Relaxed crystal structures

Ti3Co4Cu (R-3m), relaxed in revTPSS:
{"group": "R-3m", "cell": {"a": 4.094, "c": 20.084}, "sites": [["Ti", "3a", 0, 0, 0], ["Ti", "6c", 0, 0, 0.2424], ["Co", "6c", 0, 0, 0.1201], ["Co", "6c", 0, 0, 0.3725], ["Cu", "3b", 0, 0, 0.5]]}

Ti3Co4Cu (P4/mmm), relaxed in r2SCAN:
{"group": "P4/mmm", "cell": {"a": 2.988, "c": 11.409}, "sites": [["Cu", "1a", 0, 0, 0], ["Ti", "1b", 0, 0, 0.5], ["Ti", "2g", 0, 0, 0.2353], ["Co", "2h", 0.5, 0.5, 0.1168], ["Co", "2h", 0.5, 0.5, 0.3699]]}
